Relaxed structures from a DFT study of one Na atom on free-standing monolayer h-BN with a single B vacancy, at 2% biaxial tension

They can include metastable forms and reference structures, such as a clean host or a free molecule. Learned potentials proposed many of the starting structures, and made any amorphous part.

A slab (B35N36Na), relaxed in r2SCAN+rVV10:
72
Lattice="15.2964 0 0 -7.6482 13.247 0 0 0 14" pbc="T T F"
B 2.572 0.001 6.141
B 5.112 0.001 6.075
B 7.647 0.001 6.061
B 10.181 0.001 6.069
B 12.722 0.001 6.132
N 2.56 1.479 6.121
N 5.104 1.474 6.077
N 7.647 1.473 6.064
N 10.189 1.474 6.071
N 12.734 1.479 6.111
B 1.286 2.229 6.141
B 3.829 2.212 6.086
B 6.375 2.21 6.067
B 8.919 2.21 6.064
B 11.465 2.212 6.078
B 14.008 2.228 6.137
N -1.286 3.708 6.09
N 1.283 3.709 6.094
N 3.828 3.685 6.077
N 6.374 3.681 6.066
N 8.92 3.681 6.064
N 11.466 3.685 6.072
B -0.001 4.429 6.082
B 2.556 4.428 6.075
B 5.1 4.417 6.067
B 7.647 4.416 6.063
B 10.193 4.417 6.064
B 12.738 4.428 6.072
N -2.553 5.895 6.062
N -0.001 5.898 6.064
N 2.55 5.895 6.064
N 5.098 5.887 6.064
N 7.647 5.886 6.064
N 10.195 5.887 6.063
B -1.276 6.628 6.06
B 1.274 6.628 6.06
B 3.823 6.623 6.061
B 6.373 6.621 6.064
B 8.921 6.621 6.064
B 11.47 6.623 6.06
N -3.82 8.09 6.062
N -1.274 8.097 6.058
N 1.272 8.097 6.058
N 3.817 8.09 6.061
N 6.371 8.089 6.071
N 8.923 8.089 6.072
B -2.547 8.829 6.059
B -0.001 8.832 6.056
B 2.544 8.829 6.058
B 5.091 8.818 6.069
B 7.647 8.825 6.078
B 10.203 8.819 6.071
N -5.08 10.281 6.09
N -2.542 10.298 6.064
N -0.001 10.301 6.058
N 2.539 10.298 6.06
N 5.078 10.281 6.085
N 7.647 10.29 6.111
B -3.814 11.033 6.081
B -1.272 11.038 6.06
B 1.269 11.038 6.058
B 3.811 11.033 6.075
B 6.361 11.018 6.132
B 8.933 11.019 6.137
N -3.795 12.506 6.093
N -1.268 12.509 6.064
N 1.266 12.509 6.061
N 3.793 12.506 6.085
N -0.001 1.632 6.29
N -6.237 12.431 6.289
N 6.234 12.431 6.28
Na 7.644 13.246 7.944
